Relaxed structures: R3m InSe(0001) on R-3m NaHoS2(0001)

2 cells of InSe(0001) on 2 of NaHoS2(0001), with [1-210] along [11-20]; the film is strained by −2.2% and −2.2% in the plane and +1.7% along its normal. The learned potential PET-MAD placed the film on the substrate, for up to three pairs of terminations. DFT then relaxed up to 6 Å on each side of the interface, with the rest of the substrate held and the rest of the film rigid, and the same atoms of each slab alone.

The interface (6 Ho, 12 In, 6 Na, 12 S and 12 Se atoms), relaxed in r2SCAN+rVV10:
48
Lattice="-1.9662 3.4056 0 -5.8987 -3.4056 0 0 0 57.6" pbc="T T F"
Na -3.961 -0.016 6.927
S -5.894 -1.13 8.341
S -1.977 -1.142 8.284
Ho -1.949 1.143 9.809
Ho -3.954 -2.283 9.868
S -3.913 0.013 11.358
S -0.021 -0.011 11.361
Na -5.899 -1.135 13.139
Na -1.966 -1.135 13.139
S -3.932 -2.27 14.909
S -1.966 1.135 14.909
Ho -3.932 0 16.414
Ho 0 0 16.414
S -5.899 -1.135 17.92
S -1.966 -1.135 17.92
Na -3.932 -2.27 19.689
Na -1.966 1.135 19.689
S -5.886 -3.398 21.47
S -3.945 -0.007 21.478
Ho -5.92 -1.147 22.995
Ho -1.946 -1.123 22.965
S -3.937 -2.272 24.499
S -1.962 1.138 24.471
Na -3.909 0.014 25.862
Se -5.96 -1.168 28.03
Se -2.025 -1.167 28.101
In -4.022 -2.319 29.389
In -1.996 1.121 29.4
In -3.996 -2.304 32.17
In -2.024 1.105 32.183
Se -5.958 -1.167 33.493
Se -2.026 -1.167 33.493
Se -3.995 -0.029 36.644
Se -0.062 -0.029 36.644
In -5.961 -1.164 37.963
In -2.029 -1.164 37.963
In -5.958 -1.168 40.747
In -2.025 -1.168 40.747
Se -3.992 -0.032 42.065
Se -0.06 -0.032 42.065
Se -3.995 -2.3 45.216
Se -2.029 1.106 45.216
In -3.995 -0.029 46.535
In -0.062 -0.029 46.535
In -3.993 -0.04 49.321
In -2.027 3.366 49.321
Se -5.959 1.095 50.64
Se -2.026 1.095 50.64

The slab of R-3m NaHoS2(0001) alone (6 Ho, 6 Na and 12 S atoms), relaxed in r2SCAN+rVV10:
24
Lattice="-1.9662 3.4056 0 -5.8987 -3.4056 0 0 0 32" pbc="T T F"
Na -3.961 -0.016 6.515
S -5.894 -1.13 7.929
S -1.977 -1.142 7.872
Ho -1.949 1.143 9.397
Ho -3.954 -2.283 9.456
S -3.913 0.013 10.946
S -0.021 -0.011 10.949
Na -5.899 -1.135 12.727
Na -1.966 -1.135 12.727
S -3.932 -2.27 14.496
S -1.966 1.135 14.496
Ho -3.932 0 16.002
Ho 0 0 16.002
S -5.899 -1.135 17.508
S -1.966 -1.135 17.508
Na -3.932 -2.27 19.277
Na -1.966 1.135 19.277
S -5.881 -3.395 21.064
S -3.953 -0.011 21.062
Ho -1.948 -1.125 22.542
Ho -5.922 -1.149 22.593
S -1.973 1.132 24.049
S -3.929 -2.268 24.104
Na -3.907 0.015 25.457

The strained slab of R3m InSe(0001) alone (12 In and 12 Se atoms), relaxed in r2SCAN+rVV10:
24
Lattice="-1.9662 3.4056 0 -5.8987 -3.4056 0 0 0 35.84" pbc="T T F"
Se -5.954 -1.162 6.636
Se -2.021 -1.161 6.637
In -3.988 -2.297 7.956
In -2.022 1.11 7.957
In -3.993 -2.302 10.741
In -2.026 1.104 10.741
Se -5.959 -1.167 12.057
Se -2.027 -1.167 12.057
Se -3.995 -0.029 15.208
Se -0.063 -0.029 15.208
In -5.962 -1.164 16.526
In -2.029 -1.164 16.526
In -5.958 -1.168 19.31
In -2.026 -1.168 19.31
Se -3.993 -0.031 20.629
Se -0.06 -0.032 20.629
Se -3.995 -2.3 23.78
Se -2.029 1.106 23.78
In -3.995 -0.029 25.098
In -0.063 -0.029 25.098
In -3.994 -0.04 27.885
In -2.028 3.366 27.885
Se -5.96 1.095 29.204
Se -2.027 1.095 29.204
